Relaxed structures: V(110) on TiC(110) (rock salt structure)

The metal film is strained to fit the substrate, and the learned potential PET-MAD placed it. DFT then relaxed the substrate's upper half and the film's two nearest planes, with the rest of the film rigid.

The substrate's slab alone (18 C and 18 Ti atoms), relaxed in r2SCAN+rVV10:
36
Lattice="3.0553 4.3209 0 -6.1106 4.3209 0 0 0 26.8713" pbc="T T F"
C -3.056 2.162 5.5
C -0.001 2.162 5.5
C -3.056 6.483 5.5
Ti -6.11 4.321 5.62
Ti -3.055 4.321 5.62
Ti 0.001 4.321 5.62
Ti -1.528 2.16 6.975
Ti 1.527 2.16 6.975
C -4.583 4.321 6.951
C -1.527 4.321 6.951
C 1.528 4.321 6.951
Ti -1.528 6.481 6.975
Ti 0 0 8.559
C -3.055 2.16 8.559
C 0 2.16 8.559
Ti -3.055 4.321 8.559
Ti 0 4.321 8.559
C -3.055 6.481 8.559
Ti -1.527 2.16 10.003
Ti 1.528 2.16 10.003
C -4.583 4.321 10.025
C -1.527 4.321 10.025
C 1.528 4.321 10.026
Ti -1.527 6.481 10.003
Ti 0 0 11.626
C -3.055 2.16 11.639
C 0 2.16 11.639
Ti -3.055 4.321 11.626
Ti 0 4.321 11.626
C -3.055 6.481 11.639
Ti -1.527 2.16 12.959
Ti 1.528 2.161 12.959
Ti -1.527 6.481 12.959
C -4.583 4.321 13.075
C -1.527 4.321 13.075
C 1.528 4.321 13.075

The strained film alone (24 V atoms), relaxed in r2SCAN+rVV10:
24
Lattice="3.0553 4.3209 0 -6.1106 4.3209 0 0 0 26.8713" pbc="T T F"
V -0.483 1.687 15.74
V -3.029 2.407 15.74
V 1.044 3.847 15.74
V -1.502 4.567 15.74
V -4.048 5.288 15.74
V -2.52 7.448 15.74
V 0.024 0.247 17.627
V 1.552 2.408 17.627
V -0.994 3.128 17.627
V -3.54 3.848 17.627
V 0.534 5.288 17.627
V -2.012 6.008 17.627
V -0.485 1.689 19.641
V -3.031 2.409 19.641
V 1.043 3.849 19.641
V -1.503 4.569 19.641
V -4.05 5.289 19.641
V -2.522 7.45 19.641
V 0.024 0.248 21.745
V 1.552 2.409 21.745
V -0.994 3.129 21.745
V -3.54 3.849 21.745
V 0.533 5.289 21.745
V -2.013 6.01 21.745
